Relaxed structures: F-43m ScNiBi(110) on P21/c SrBiO3(10-1)

2 cells of ScNiBi(110) on 1 of SrBiO3(10-1), with [001] along [010]; the film is strained by −1.2% and −3.2% in the plane and +1.8% along its normal. The learned potential PET-MAD placed the film on the substrate, for up to three pairs of terminations. DFT then relaxed up to 6 Å on each side of the interface, with the rest of the substrate held and the rest of the film rigid, and the same atoms of each slab alone.

The interface (38 Bi, 22 Ni, 48 O, 22 Sc and 16 Sr atoms), relaxed in r2SCAN+rVV10:
146
Lattice="6.1206 0 0 0 8.4787 0 0 0 61.44" pbc="T T F"
O 0.703 8.381 6.879
O 0.891 4.292 7.041
O 3.132 2.191 7.212
Sr 5.752 2.084 7.431
Bi 2.608 0.007 7.594
Sr 5.74 6.345 7.734
Bi 2.75 4.156 7.872
O 3.154 6.234 7.951
O 4.709 3.959 8.805
O 4.912 0.44 9.085
O 1.909 0.308 9.613
O 2.045 3.902 9.777
O 0.263 6.437 10.09
Sr 3.413 2.017 10.638
Bi 6.114 4.207 10.693
Sr 2.778 6.349 10.724
Bi 0.009 8.467 10.673
O 5.944 2.007 11.309
O 4.365 7.989 11.795
O 4.231 4.676 11.938
O 1.17 8.041 12.406
O 1.305 4.729 12.55
O 2.805 2.22 13.04
Sr 5.811 6.366 13.579
Bi 3.06 0 13.656
Sr 0.31 2.113 13.734
Bi 3.06 4.239 13.656
O 3.316 6.259 14.273
O 4.816 3.75 14.763
O 4.95 0.437 14.906
O 1.89 3.802 15.374
O 1.756 0.489 15.518
O 0.255 6.46 16.008
Sr 3.37 2.127 16.547
Bi 0 0 16.625
Bi 0 4.239 16.625
Sr 2.75 6.352 16.702
O 5.865 2.019 17.241
O 4.365 7.989 17.731
O 4.231 4.677 17.875
O 1.17 8.042 18.343
O 1.305 4.729 18.486
O 2.805 2.22 18.976
Sr 5.811 6.366 19.515
Bi 3.06 0 19.593
Bi 3.06 4.239 19.593
Sr 0.31 2.113 19.671
O 3.316 6.259 20.209
O 4.816 3.75 20.7
O 4.95 0.437 20.843
O 1.89 3.802 21.311
O 1.756 0.489 21.454
O 0.255 6.46 21.945
Sr 3.37 2.127 22.483
Bi 0 0 22.561
Bi 0 4.239 22.561
Sr 2.75 6.352 22.639
O 5.865 2.019 23.178
O 4.365 7.989 23.668
O 4.231 4.677 23.811
O 1.17 8.042 24.28
O 1.244 4.714 24.537
O 2.766 2.102 24.789
Sr 5.821 6.426 25.444
Bi 3.043 0.07 25.477
Sr 0.299 2.171 25.558
Bi 3.065 4.257 25.552
O 3.502 6.304 26.217
O 4.956 0.556 26.855
O 1.708 0.842 27.324
O 5.386 3.629 27.305
O 0.43 6.616 27.943
Bi 0.08 0.184 28.482
Sr 3.445 2.215 28.459
Sr 2.986 6.508 28.498
O 2.064 4.229 28.615
Bi 0.079 4.641 28.904
O 3.75 0.052 29.625
O 4.264 2.786 30.754
O 3.881 6.113 31.005
Sc 3.753 8.088 31.418
Sc 3.689 4.281 31.778
Ni 5.37 1.992 32.071
Bi 0.765 8.356 32.137
Bi 0.787 4.093 32.243
Ni 5.46 6.196 32.283
Bi 3.899 1.948 34.273
Ni 2.327 8.335 34.337
Sc 0.804 1.953 34.366
Ni 2.364 4.081 34.364
Sc 0.824 6.221 34.385
Bi 3.897 6.231 34.389
Ni 5.399 1.965 36.573
Bi 0.854 4.084 36.588
Sc 3.891 4.071 36.564
Ni 5.404 6.209 36.606
Bi 0.849 8.33 36.593
Sc 3.881 8.343 36.566
Sc 0.82 1.967 38.806
Bi 3.91 1.967 38.806
Ni 2.346 4.087 38.804
Sc 0.82 6.207 38.806
Bi 3.91 6.206 38.806
Ni 2.346 8.326 38.804
Ni 5.406 1.967 41.034
Bi 0.85 4.087 41.036
Sc 3.88 4.087 41.036
Ni 5.406 6.206 41.034
Bi 0.85 8.326 41.036
Sc 3.88 8.326 41.036
Sc 0.82 1.967 43.266
Bi 3.91 1.967 43.267
Ni 2.346 4.087 43.265
Sc 0.82 6.207 43.266
Bi 3.91 6.206 43.267
Ni 2.346 8.326 43.265
Ni 5.406 1.967 45.495
Bi 0.85 4.087 45.497
Sc 3.88 4.087 45.496
Ni 5.406 6.206 45.495
Bi 0.85 8.326 45.497
Sc 3.88 8.326 45.496
Sc 0.82 1.967 47.727
Bi 3.91 1.967 47.727
Ni 2.346 4.087 47.725
Sc 0.82 6.207 47.727
Bi 3.91 6.206 47.727
Ni 2.346 8.326 47.725
Ni 5.409 1.967 49.927
Bi 0.848 4.088 49.949
Sc 3.879 4.087 49.932
Ni 5.409 6.206 49.927
Bi 0.848 8.327 49.949
Sc 3.879 8.326 49.932
Bi 3.883 1.968 52.126
Bi 3.883 6.208 52.126
Sc 0.816 1.967 52.212
Ni 2.333 4.087 52.169
Sc 0.816 6.206 52.212
Ni 2.333 8.327 52.169
Ni 5.494 1.97 54.187
Ni 5.494 6.21 54.187
Sc 3.972 4.088 54.288
Sc 3.972 8.328 54.288
Bi 0.906 4.089 54.579
Bi 0.906 8.328 54.579

The strained slab of F-43m ScNiBi(110) alone (22 Bi, 22 Ni and 22 Sc atoms), relaxed in r2SCAN+rVV10:
66
Lattice="6.1206 0 0 0 8.4787 0 0 0 35.84" pbc="T T F"
Bi 0.971 4.101 6.566
Bi 0.971 8.34 6.566
Sc 4.014 4.101 6.914
Sc 4.014 8.34 6.914
Ni 5.504 1.981 6.996
Ni 5.504 6.221 6.996
Sc 0.808 1.981 8.971
Ni 2.371 4.101 9.011
Sc 0.808 6.22 8.971
Ni 2.371 8.34 9.011
Bi 3.876 1.981 9.053
Bi 3.876 6.221 9.053
Bi 0.845 4.101 11.224
Sc 3.882 4.101 11.248
Bi 0.845 8.34 11.224
Sc 3.882 8.34 11.248
Ni 5.401 1.981 11.254
Ni 5.401 6.22 11.254
Sc 0.808 1.981 13.46
Bi 3.899 1.981 13.461
Ni 2.335 4.101 13.459
Sc 0.808 6.22 13.46
Bi 3.899 6.22 13.461
Ni 2.335 8.34 13.459
Ni 5.395 1.981 15.689
Bi 0.839 4.1 15.691
Sc 3.869 4.101 15.691
Ni 5.395 6.22 15.689
Bi 0.839 8.34 15.691
Sc 3.869 8.34 15.691
Sc 0.808 1.981 17.921
Bi 3.899 1.981 17.922
Ni 2.335 4.101 17.919
Sc 0.808 6.22 17.921
Bi 3.899 6.22 17.922
Ni 2.335 8.34 17.919
Ni 5.395 1.981 20.15
Ni 5.395 6.22 20.15
Bi 0.839 4.1 20.152
Sc 3.869 4.101 20.151
Bi 0.839 8.34 20.152
Sc 3.869 8.34 20.151
Sc 0.808 1.981 22.381
Bi 3.899 1.981 22.382
Ni 2.335 4.101 22.38
Sc 0.808 6.22 22.381
Bi 3.899 6.22 22.382
Ni 2.335 8.34 22.38
Ni 5.398 1.981 24.582
Bi 0.836 4.102 24.604
Sc 3.868 4.1 24.587
Ni 5.398 6.22 24.582
Bi 0.836 8.341 24.604
Sc 3.868 8.34 24.587
Bi 3.872 1.982 26.781
Ni 2.322 4.101 26.824
Bi 3.872 6.221 26.781
Ni 2.322 8.34 26.824
Sc 0.805 1.981 26.866
Sc 0.805 6.22 26.866
Ni 5.482 1.984 28.841
Ni 5.482 6.223 28.841
Sc 3.961 4.102 28.943
Sc 3.961 8.342 28.943
Bi 0.895 4.102 29.234
Bi 0.895 8.342 29.234

The interface (38 Bi, 22 Ni, 48 O, 22 Sc and 16 Sr atoms), relaxed in r2SCAN+rVV10:
146
Lattice="6.1206 0 0 0 8.4787 0 0 0 61.44" pbc="T T F"
O 4.237 8.45 6.679
O 0.944 8.107 7.022
Sr 5.795 1.707 7.392
O 2.297 2.08 7.816
Bi 2.766 4.231 7.912
Sr 5.494 6.578 7.903
Bi 2.673 8.473 7.94
O 4.806 3.989 8.215
O 3.13 6.495 8.545
O 4.906 0.515 9.305
O 2.175 4.09 9.933
O 1.927 0.254 9.963
O 0.154 6.453 10.302
Sr 3.383 2.09 10.809
Bi 6.116 0.008 10.902
Bi 0.111 4.245 10.881
Sr 2.767 6.399 10.964
O 5.951 2.029 11.52
O 4.365 7.989 11.998
O 4.231 4.676 12.141
O 1.17 8.041 12.609
O 1.305 4.729 12.753
O 2.805 2.22 13.243
Sr 5.811 6.366 13.782
Bi 3.06 0 13.859
Sr 0.31 2.113 13.937
Bi 3.06 4.239 13.859
O 3.316 6.259 14.476
O 4.816 3.75 14.966
O 4.95 0.437 15.109
O 1.89 3.802 15.578
O 1.756 0.489 15.721
O 0.255 6.46 16.211
Bi 0 0 16.828
Sr 3.37 2.127 16.75
Bi 0 4.239 16.828
Sr 2.75 6.352 16.905
O 5.865 2.019 17.444
O 4.365 7.989 17.934
O 4.231 4.677 18.078
O 1.17 8.042 18.546
O 1.305 4.729 18.689
O 2.805 2.22 19.179
Sr 5.811 6.366 19.718
Bi 3.06 0 19.796
Bi 3.06 4.239 19.796
Sr 0.31 2.113 19.874
O 3.316 6.259 20.413
O 4.816 3.75 20.903
O 4.95 0.437 21.046
O 1.89 3.802 21.514
O 1.756 0.489 21.658
O 0.255 6.46 22.148
Sr 3.37 2.127 22.687
Bi 0 0 22.764
Bi 0 4.239 22.764
Sr 2.75 6.352 22.842
O 5.865 2.019 23.381
O 4.365 7.989 23.871
O 4.231 4.677 24.014
O 1.17 8.042 24.483
O 1.243 4.714 24.739
O 2.765 2.101 24.993
Sr 5.821 6.424 25.646
Bi 3.043 0.068 25.679
Sr 0.299 2.168 25.761
Bi 3.064 4.256 25.754
O 3.501 6.304 26.42
O 4.956 0.555 27.061
O 1.708 0.837 27.528
O 5.383 3.628 27.504
O 0.429 6.611 28.146
Bi 0.081 0.179 28.686
Sr 3.446 2.208 28.661
Sr 2.986 6.502 28.7
O 2.064 4.222 28.808
Bi 0.08 4.634 29.104
O 3.749 0.044 29.831
O 4.277 2.779 30.954
O 3.89 6.101 31.206
Sc 3.759 8.074 31.622
Sc 3.7 4.27 31.982
Ni 5.378 1.981 32.27
Bi 0.772 8.344 32.34
Bi 0.798 4.08 32.443
Ni 5.47 6.183 32.485
Bi 3.908 1.935 34.474
Ni 2.336 8.322 34.538
Sc 0.814 1.941 34.567
Ni 2.373 4.068 34.565
Sc 0.833 6.207 34.587
Bi 3.906 6.218 34.591
Ni 5.407 1.951 36.774
Bi 0.864 4.071 36.79
Sc 3.901 4.057 36.765
Ni 5.413 6.195 36.807
Bi 0.858 8.317 36.794
Sc 3.89 8.33 36.767
Sc 0.829 1.954 39.007
Bi 3.919 1.953 39.008
Ni 2.355 4.073 39.006
Sc 0.829 6.193 39.007
Bi 3.919 6.193 39.008
Ni 2.355 8.313 39.006
Ni 5.415 1.954 41.236
Bi 0.859 4.073 41.238
Sc 3.889 4.073 41.238
Ni 5.415 6.193 41.236
Bi 0.859 8.312 41.238
Sc 3.889 8.313 41.238
Sc 0.829 1.954 43.468
Bi 3.919 1.953 43.468
Ni 2.355 4.073 43.466
Sc 0.829 6.193 43.468
Bi 3.919 6.193 43.468
Ni 2.355 8.313 43.466
Ni 5.415 1.954 45.697
Bi 0.859 4.073 45.699
Sc 3.889 4.073 45.698
Ni 5.415 6.193 45.697
Bi 0.859 8.312 45.699
Sc 3.889 8.313 45.698
Sc 0.829 1.954 47.928
Bi 3.919 1.953 47.929
Ni 2.355 4.073 47.927
Sc 0.829 6.193 47.928
Bi 3.919 6.193 47.929
Ni 2.355 8.313 47.927
Ni 5.418 1.954 50.129
Sc 3.889 4.073 50.134
Ni 5.418 6.193 50.129
Sc 3.889 8.313 50.134
Bi 0.856 4.074 50.15
Bi 0.856 8.314 50.15
Bi 3.892 1.955 52.328
Bi 3.892 6.194 52.328
Sc 0.825 1.953 52.413
Ni 2.342 4.074 52.371
Sc 0.825 6.193 52.413
Ni 2.342 8.313 52.371
Ni 5.503 1.957 54.388
Ni 5.503 6.196 54.388
Sc 3.981 4.075 54.49
Sc 3.981 8.315 54.49
Bi 0.915 4.075 54.781
Bi 0.915 8.315 54.781
